Relaxed crystal structures

Xe (P63/mmc), relaxed in r2SCAN+rVV10:
{"group": "P6_3/mmc", "cell": {"a": 4.334, "c": 7.083}, "sites": [["Xe", "2c", "1/3", "2/3", 0.25]]}

XeF2 (I4/mmm), relaxed in r2SCAN+rVV10:
{"group": "I4/mmm", "cell": {"a": 4.152, "c": 7.033}, "sites": [["Xe", "2a", 0, 0, 0], ["F", "4e", 0, 0, 0.2869]]}

H2Xe (I4/mmm), relaxed in r2SCAN+rVV10:
{"group": "I4/mmm", "cell": {"a": 5.07, "c": 7.194}, "sites": [["Xe", "2a", 0, 0, 0], ["H", "4e", 0, 0, 0.4484]]}

H2Xe (R-3m), no spin, relaxed in r2SCAN+rVV10:
{"group": "R-3m", "cell": {"a": 4.677, "c": 11.516}, "sites": [["Xe", "3a", 0, 0, 0], ["H", "6c", 0, 0, 0.1633]]}

BeXeF2 (C2221), relaxed in r2SCAN+rVV10:
{"group": "C222_1", "cell": {"a": 3.873, "b": 22.164, "c": 3.873}, "sites": [["Be", "4a", 0.2501, 0, 0], ["Xe", "4b", 0, 0.675, 0.25], ["F", "4b", 0, 0.0354, 0.25], ["F", "4b", 0, 0.4646, 0.25]]}

K(BF4)Xe2 (I-4), relaxed in r2SCAN+rVV10:
{"group": "I-4", "cell": {"a": 4.84, "c": 19.713}, "sites": [["K", "2a", 0, 0, 0], ["B", "2b", 0, 0, 0.5], ["F", "8g", 0.2332, 0.0389, 0.5409], ["Xe", "4e", 0, 0, 0.1829]]}

K(BF4)Xe2 (I-4), no spin, relaxed in r2SCAN+rVV10:
{"group": "I-4", "cell": {"a": 4.852, "c": 22.295}, "sites": [["K", "2a", 0, 0, 0], ["B", "2b", 0, 0, 0.5], ["F", "8g", 0.2319, 0.0459, 0.536], ["Xe", "4e", 0, 0, 0.3112]]}

HXeF (R3m), relaxed in r2SCAN+rVV10:
{"group": "R3m", "cell": {"a": 4.016, "c": 13.519}, "sites": [["Xe", "3a", 0, 0, 0], ["H", "3a", 0, 0, 0.1214], ["F", "3a", 0, 0, 0.8246]]}

(HXe)(CN) (R3m), relaxed in r2SCAN+rVV10:
{"group": "R3m", "cell": {"a": 4.228, "c": 18.266}, "sites": [["Xe", "3a", 0, 0, 0], ["H", "3a", 0, 0, 0.0911], ["C", "3a", 0, 0, 0.8524], ["N", "3a", 0, 0, 0.7885]]}

(HXe)(BO) (R3m), relaxed in r2SCAN+rVV10:
{"group": "R3m", "cell": {"a": 4.251, "c": 18.496}, "sites": [["Xe", "3a", 0, 0, 0], ["H", "3a", 0, 0, 0.0923], ["B", "3a", 0, 0, 0.8516], ["O", "3a", 0, 0, 0.7856]]}
